Relaxed point defects in NaYPd6O8 (Pm-3)

Each is one defect in a periodic cell, named by the atoms that it adds and removes. Nearby atoms may have rearranged, and its site needn't be the most stable one. Unless it was free, the lattice is the bulk crystal's, which may come from another functional.

One Pd vacancy (Na4O32Pd23Y4), relaxed in r2SCAN:
63
Lattice="5.7541 -5.7541 -5.7541 5.7541 5.7541 -5.7541 5.7541 5.7541 5.7541" pbc="T T T"
Pd 10.108 0 -8.631
Y 8.654 2.862 -8.631
O 7.245 -1.485 -7.243
O 7.245 1.485 -7.243
O 10.046 1.494 -7.242
O 12.99 1.547 -7.177
Pd 11.535 2.902 -7.147
Pd 8.65 -1.422 -5.754
Pd 8.65 1.422 -5.754
Pd 8.6 4.286 -5.77
Pd 14.404 4.332 -5.754
Na 11.485 5.754 -5.742
Na 5.871 5.754 -5.558
Pd 5.781 -2.852 -4.362
Pd 5.781 2.852 -4.362
O 4.291 -4.26 -4.266
O 7.235 -4.207 -4.331
O 4.257 -1.485 -4.254
O 7.252 -1.462 -4.281
O 10.007 -1.499 -4.25
O 4.257 1.485 -4.254
O 7.252 1.462 -4.281
O 10.007 1.499 -4.25
Pd 11.489 2.884 -4.312
O 7.235 4.207 -4.331
O 4.291 4.26 -4.266
O 9.994 4.272 -4.27
O 12.999 4.269 -4.265
O 9.994 7.236 -4.27
O 12.999 7.239 -4.265
O 12.981 1.509 -4.244
Pd 4.323 0 -2.877
Pd 7.196 0 -2.877
Pd 10.071 0 -2.877
Y 2.9 2.892 -2.877
Y 8.532 2.994 -2.877
Pd 10.047 5.754 -2.877
Pd 12.945 5.754 -2.877
Y 8.532 8.514 -2.877
O 4.257 -1.485 -1.501
O 7.252 -1.462 -1.473
O 10.007 -1.499 -1.504
O 4.257 1.485 -1.501
O 7.252 1.462 -1.473
O 10.007 1.499 -1.504
O 12.981 1.509 -1.51
O 4.291 4.26 -1.488
O 9.994 4.272 -1.484
O 9.994 7.236 -1.484
Pd 5.781 2.852 -1.393
Pd 11.489 2.884 -1.442
O 7.235 4.207 -1.423
Pd 11.489 8.625 -1.442
Na 5.871 5.754 -0.196
Pd 8.65 1.422 0
Pd 2.846 1.468 -0.016
Pd 8.6 4.286 0.016
Na 11.485 5.754 -0.012
Pd 8.6 7.222 0.016
Pd 5.735 2.871 1.442
O 7.227 4.246 1.51
Pd 7.161 5.754 2.877
O 7.227 4.246 4.244
